Relaxed crystal structures

NbMo (Fd-3m), relaxed in r2SCAN:
{"group": "Fd-3m", "origin": 1, "cell": {"a": 6.434}, "sites": [["Nb", "8a", 0, 0, 0], ["Mo", "8b", 0.5, 0.5, 0.5]]}

V2Mo13 (P-1), relaxed in r2SCAN:
{"group": "P-1", "cell": {"a": 5.191, "b": 6.992, "c": 6.998, "alpha": 66.42, "beta": 82.24, "gamma": 82.14}, "sites": [["V", "2i", 0.132, 0.4665, 0.802], ["Mo", "1a", 0, 0, 0], ["Mo", "2i", 0.0655, 0.7312, 0.4012], ["Mo", "2i", 0.1988, 0.2025, 0.1981], ["Mo", "2i", 0.2656, 0.9313, 0.6004], ["Mo", "2i", 0.3319, 0.6645, 0.001], ["Mo", "2i", 0.3991, 0.4011, 0.3999], ["Mo", "2i", 0.4657, 0.1346, 0.8003]]}
